Relaxed point defects in Ni2Sr2BN3 (P4/mmm)

Each is one defect in a periodic cell, named by the atoms that it adds and removes. Nearby atoms may have rearranged, and its site needn't be the most stable one. Unless it was free, the lattice is the bulk crystal's, which may come from another functional.

One N vacancy (B8N23Ni16Sr16, net moment 6 μB), relaxed in r2SCAN:
63
Lattice="-7.1619 -7.1619 0 0 7.1619 9.8563 -14.3238 14.3238 19.7126" pbc="T T T"
N -1.79 -1.79 0
Sr -5.371 -1.802 2.828
Sr -1.779 1.79 2.828
N -7.166 -3.577 3.592
N -3.581 0 3.575
B -3.58 -0.001 4.92
N -7.166 -0.004 6.264
N -3.577 3.585 6.264
Sr -8.952 -1.79 7.023
Sr -5.371 1.79 7.028
Ni -8.954 0.005 9.856
N -12.533 1.79 9.856
Ni -10.709 1.79 9.856
N -8.845 1.79 9.856
Ni -7.025 1.79 9.856
Ni -5.371 3.444 9.856
Ni -8.954 3.576 9.856
N -5.371 5.264 9.856
N -8.952 5.371 9.856
Ni -7.157 5.373 9.856
Ni -3.586 5.373 9.856
Ni -5.371 7.128 9.856
Sr -12.533 5.383 12.684
Sr -8.952 5.371 12.69
Sr -8.964 8.952 12.684
Sr -5.371 8.952 12.678
N -14.324 3.581 13.431
N -10.743 3.581 13.431
N -10.739 7.158 13.449
N -7.162 7.162 13.431
B -14.325 3.582 14.776
B -10.742 3.582 14.776
B -14.325 7.161 14.793
B -10.742 7.161 14.793
B -7.163 7.161 14.776
B -10.742 10.744 14.793
N -14.324 7.162 16.137
N -10.743 7.162 16.137
N -10.743 10.743 16.137
N -7.166 10.747 16.12
Sr -16.114 5.371 16.879
Sr -12.533 5.36 16.885
Sr -12.533 8.952 16.891
Sr -8.941 8.952 16.885
Ni -16.113 7.167 19.713
Ni -19.695 7.299 19.713
Ni -18.042 8.952 19.713
N -16.222 8.952 19.713
Ni -14.358 8.952 19.713
Ni -16.113 10.738 19.713
Ni -12.533 10.777 19.713
Ni -14.319 12.532 19.713
Ni -10.748 12.532 19.713
N -12.533 12.641 19.713
Sr -16.114 12.533 22.546
Sr -12.533 16.114 22.54
N -17.901 10.747 23.305
N -14.328 14.32 23.305
B -14.325 17.906 24.649
N -17.901 14.32 25.977
N -14.324 17.905 25.994
Sr -19.695 12.545 26.741
Sr -16.126 16.114 26.741
